Relaxed point defects in Zr3ScN5 (Cm)

Each is one defect in a periodic cell, named by the atoms that it adds and removes. Nearby atoms may have rearranged, and its site needn't be the most stable one. Unless it was free, the lattice is the bulk crystal's, which may come from another functional.

One interstitial He atom (HeN10Sc2Zr6), relaxed in r2SCAN with the lattice free:
19
Lattice="-5.3787 1.6155 0.1763 0.0003 -6.4611 -0.0009 1.2441 -1.6144 6.8172" pbc="T T T"
He -5.316 -1.685 0.178
N -1.82 -4.912 0.904
N -1.818 -1.689 0.908
Zr -3.13 -3.306 1.373
Zr -3.129 -0.066 1.382
N -4.468 -4.92 2.296
N -4.454 -1.677 2.344
Sc -0.565 -4.916 2.638
Sc -0.571 -1.685 2.635
N -2.039 -3.301 3.501
N -2.037 -0.07 3.499
Zr -3.448 -4.914 4.297
Zr -3.455 -1.686 4.295
N 0.487 -4.922 4.644
N 0.502 -1.681 4.7
Zr -0.879 -6.536 5.615
Zr -0.88 -3.295 5.621
N -2.197 -4.915 6.047
N -2.19 -1.687 6.054
